Relaxed crystal structures

Co3Ga4 (P4/mmm), relaxed in r2SCAN:
{"group": "P4/mmm", "cell": {"a": 5.731, "c": 2.763}, "sites": [["Co", "1c", 0.5, 0.5, 0], ["Co", "2f", 0, 0.5, 0], ["Ga", "4k", 0.2459, 0.2459, 0.5]]}

Co2NiGa4 (I4/mmm), relaxed in r2SCAN:
{"group": "I4/mmm", "cell": {"a": 5.691, "c": 5.647}, "sites": [["Ni", "2b", 0, 0, 0.5], ["Co", "4c", 0, 0.5, 0], ["Ga", "8f", 0.25, 0.25, 0.25]]}

Co2CuGa4 (P4/mmm), relaxed in r2SCAN:
{"group": "P4/mmm", "cell": {"a": 5.748, "c": 2.788}, "sites": [["Cu", "1c", 0.5, 0.5, 0], ["Co", "2f", 0, 0.5, 0], ["Ga", "4k", 0.2347, 0.2347, 0.5]]}

Co5Ga8 (P4/mmm), relaxed in r2SCAN:
{"group": "P4/mmm", "cell": {"a": 5.727, "c": 5.437}, "sites": [["Co", "1c", 0.5, 0.5, 0], ["Co", "2f", 0, 0.5, 0], ["Co", "2e", 0, 0.5, 0.5], ["Ga", "8r", 0.2493, 0.2493, 0.2541]]}

Co4RhGa8 (P4/mmm), relaxed in r2SCAN:
{"group": "P4/mmm", "cell": {"a": 5.789, "c": 5.462}, "sites": [["Rh", "1c", 0.5, 0.5, 0], ["Co", "2f", 0, 0.5, 0], ["Co", "2e", 0, 0.5, 0.5], ["Ga", "8r", 0.2421, 0.2421, 0.2576]]}

Co2RuGa4 (P4/mmm), relaxed in r2SCAN:
{"group": "P4/mmm", "cell": {"a": 5.748, "c": 2.876}, "sites": [["Ru", "1c", 0.5, 0.5, 0], ["Co", "2f", 0, 0.5, 0], ["Ga", "4k", 0.2406, 0.2406, 0.5]]}

Co2RhGa4 (I4/mmm), relaxed in r2SCAN:
{"group": "I4/mmm", "cell": {"a": 5.849, "c": 5.654}, "sites": [["Rh", "2b", 0, 0, 0.5], ["Co", "4c", 0, 0.5, 0], ["Ga", "8f", 0.25, 0.25, 0.25]]}

FeCo2Ga4 (P4/mmm), relaxed in r2SCAN:
{"group": "P4/mmm", "cell": {"a": 5.766, "c": 5.561}, "sites": [["Co", "1c", 0.5, 0.5, 0], ["Co", "1d", 0.5, 0.5, 0.5], ["Fe", "2f", 0, 0.5, 0], ["Co", "2e", 0, 0.5, 0.5], ["Ga", "8r", 0.2451, 0.2451, 0.2505]]}

Co4IrGa8 (P4/mmm), relaxed in r2SCAN:
{"group": "P4/mmm", "cell": {"a": 5.787, "c": 5.499}, "sites": [["Ir", "1c", 0.5, 0.5, 0], ["Co", "2f", 0, 0.5, 0], ["Co", "2e", 0, 0.5, 0.5], ["Ga", "8r", 0.2414, 0.2414, 0.2588]]}

Mn2Co4RhGa8 (P4/mmm), relaxed in r2SCAN:
{"group": "P4/mmm", "cell": {"a": 5.707, "c": 6.213}, "sites": [["Rh", "1c", 0.5, 0.5, 0], ["Mn", "2f", 0, 0.5, 0], ["Co", "1d", 0.5, 0.5, 0.5], ["Co", "1b", 0, 0, 0.5], ["Co", "2e", 0, 0.5, 0.5], ["Ga", "8r", 0.2474, 0.2474, 0.2716]]}

YCo4Ga8 (I4/mmm), relaxed in r2SCAN:
{"group": "I4/mmm", "cell": {"a": 8.541, "c": 5.061}, "sites": [["Y", "2a", 0, 0, 0], ["Co", "8f", 0.25, 0.25, 0.25], ["Ga", "8i", 0.343, 0, 0], ["Ga", "8j", 0.2784, 0.5, 0]]}
